Relaxed crystal structures

Hf2S3 (C2/m), relaxed in r2SCAN:
{"group": "C2/m", "cell": {"a": 6.205, "b": 10.741, "c": 6.282, "beta": 109.25}, "sites": [["Hf", "2a", 0, 0, 0], ["Hf", "2d", 0, 0.5, 0.5], ["Hf", "4g", 0, 0.3254, 0], ["S", "4i", 0.2499, 0, 0.7529], ["S", "8j", 0.249, 0.3319, 0.7398]]}

Hf2S (P63/mmc), relaxed in r2SCAN:
{"group": "P6_3/mmc", "cell": {"a": 3.287, "c": 12.264}, "sites": [["Hf", "4f", "1/3", "2/3", 0.1011], ["S", "2d", "1/3", "2/3", 0.75]]}

CaHf2S4 (P2/m), relaxed in r2SCAN:
{"group": "P2/m", "cell": {"a": 6.21, "b": 3.662, "c": 6.928, "beta": 107.56}, "sites": [["Hf", "1a", 0, 0, 0], ["Hf", "1e", 0.5, 0.5, 0], ["Ca", "1f", 0, 0.5, 0.5], ["S", "2m", 0.7382, 0, 0.2302], ["S", "2n", 0.2435, 0.5, 0.225]]}

SrHf2S4 (P2/m), relaxed in r2SCAN:
{"group": "P2/m", "cell": {"a": 6.219, "b": 3.709, "c": 7.304, "beta": 107.13}, "sites": [["Hf", "1a", 0, 0, 0], ["Hf", "1e", 0.5, 0.5, 0], ["Sr", "1f", 0, 0.5, 0.5], ["S", "2m", 0.7334, 0, 0.2153], ["S", "2n", 0.2401, 0.5, 0.2113]]}

CaHf2S4 (C2/m), relaxed in r2SCAN:
{"group": "I2/m", "cell": {"a": 6.217, "b": 3.659, "c": 13.858, "beta": 107.86}, "sites": [["Ca", "2a", 0, 0, 0], ["Hf", "4i", 0.5064, 0, 0.2508], ["S", "4i", 0.2391, 0, 0.3635], ["S", "4i", 0.7532, 0, 0.1355]]}

MgHf2S4 (P2/m), relaxed in r2SCAN:
{"group": "P2/m", "cell": {"a": 6.126, "b": 3.566, "c": 6.574, "beta": 107.38}, "sites": [["Hf", "1a", 0, 0, 0], ["Hf", "1e", 0.5, 0.5, 0], ["Mg", "1f", 0, 0.5, 0.5], ["S", "2m", 0.7479, 0, 0.2519], ["S", "2n", 0.2434, 0.5, 0.2431]]}

MgHf2S4 (C2/m), relaxed in r2SCAN:
{"group": "I2/m", "cell": {"a": 6.172, "b": 3.567, "c": 12.52, "beta": 90.61}, "sites": [["Mg", "2a", 0, 0, 0], ["Hf", "4i", 0.9871, 0, 0.2574], ["S", "4i", 0.34, 0, 0.3698], ["S", "4i", 0.3301, 0, 0.8771]]}

YHf3S6 (C2/m), relaxed in r2SCAN:
{"group": "C2/m", "cell": {"a": 6.251, "b": 10.795, "c": 6.705, "beta": 107.89}, "sites": [["Hf", "2a", 0, 0, 0], ["Y", "2d", 0, 0.5, 0.5], ["Hf", "4g", 0, 0.3295, 0], ["S", "4i", 0.2525, 0, 0.7675], ["S", "8j", 0.2564, 0.3308, 0.7617]]}

InHfS2 (R-3m), relaxed in PBEsol:
{"group": "R-3m", "cell": {"a": 3.491, "c": 25.131}, "sites": [["Hf", "3a", 0, 0, 0], ["In", "3b", 0, 0, 0.5], ["S", "6c", 0, 0, 0.2724]]}

BaHf2S4 (P2/m), relaxed in r2SCAN:
{"group": "P2/m", "cell": {"a": 6.222, "b": 3.737, "c": 7.715, "beta": 106.53}, "sites": [["Hf", "1a", 0, 0, 0], ["Hf", "1e", 0.5, 0.5, 0], ["Ba", "1f", 0, 0.5, 0.5], ["S", "2m", 0.7282, 0, 0.2009], ["S", "2n", 0.2366, 0.5, 0.1989]]}

SrHf3S6 (C2/m), relaxed in r2SCAN:
{"group": "C2/m", "cell": {"a": 6.252, "b": 10.828, "c": 7.428, "beta": 106.3}, "sites": [["Hf", "2a", 0, 0, 0], ["Sr", "2d", 0, 0.5, 0.5], ["Hf", "4g", 0, 0.3332, 0], ["S", "4i", 0.2605, 0, 0.7905], ["S", "8j", 0.2648, 0.3318, 0.7901]]}

SrHf2TaS6 (C2/m), relaxed in r2SCAN:
{"group": "C2/m", "cell": {"a": 6.168, "b": 10.689, "c": 7.438, "beta": 105.34}, "sites": [["Ta", "2a", 0, 0, 0], ["Sr", "2d", 0, 0.5, 0.5], ["Hf", "4g", 0, 0.3322, 0], ["S", "4i", 0.2597, 0, 0.7926], ["S", "8j", 0.2696, 0.3337, 0.7906]]}

SrHf3S6 (C2/m), relaxed in PBEsol:
{"group": "C2/m", "cell": {"a": 6.161, "b": 10.674, "c": 7.37, "beta": 106.24}, "sites": [["Hf", "2a", 0, 0, 0], ["Sr", "2d", 0, 0.5, 0.5], ["Hf", "4g", 0, 0.3338, 0], ["S", "4i", 0.2578, 0, 0.787], ["S", "8j", 0.2643, 0.3312, 0.7872]]}

CaHf3S6 (C2/m), relaxed in PBEsol:
{"group": "C2/m", "cell": {"a": 6.153, "b": 10.66, "c": 6.941, "beta": 107.22}, "sites": [["Hf", "2a", 0, 0, 0], ["Ca", "2d", 0, 0.5, 0.5], ["Hf", "4g", 0, 0.3335, 0], ["S", "4i", 0.2533, 0, 0.7725], ["S", "8j", 0.2594, 0.3313, 0.7724]]}

BaHf3S6 (C2/m), relaxed in PBEsol:
{"group": "C2/m", "cell": {"a": 6.166, "b": 10.683, "c": 7.773, "beta": 105.42}, "sites": [["Hf", "2a", 0, 0, 0], ["Ba", "2d", 0, 0.5, 0.5], ["Hf", "4g", 0, 0.3338, 0], ["S", "4i", 0.262, 0, 0.7993], ["S", "8j", 0.2682, 0.3313, 0.7993]]}

MgHf3S6 (C2/m), relaxed in PBEsol:
{"group": "C2/m", "cell": {"a": 6.109, "b": 10.581, "c": 6.505, "beta": 108.09}, "sites": [["Hf", "2a", 0, 0, 0], ["Mg", "2d", 0, 0.5, 0.5], ["Hf", "4g", 0, 0.3322, 0], ["S", "4i", 0.252, 0, 0.7537], ["S", "8j", 0.2514, 0.3334, 0.7529]]}

CaHf2S4 (C2/m), relaxed in r2SCAN:
{"group": "I2/m", "cell": {"a": 6.165, "b": 3.647, "c": 13.663, "beta": 91.26}, "sites": [["Ca", "2a", 0, 0, 0], ["Hf", "4i", 0.9913, 0, 0.2553], ["S", "4i", 0.3458, 0, 0.3589], ["S", "4i", 0.337, 0, 0.8638]]}

CaHf2SeS3 (Pm), relaxed in r2SCAN:
{"group": "Pm", "cell": {"a": 6.279, "b": 3.693, "c": 7.031, "beta": 109.24}, "sites": [["Hf", "1a", 0, 0, 0], ["Hf", "1b", 0.5073, 0.5, -0.0019], ["Ca", "1b", 0.9926, 0.5, 0.5072], ["S", "1a", 0.7478, 0, 0.2258], ["S", "1a", 0.2583, 0, 0.775], ["Se", "1b", 0.2654, 0.5, 0.2466], ["S", "1b", 0.7554, 0.5, 0.7764]]}
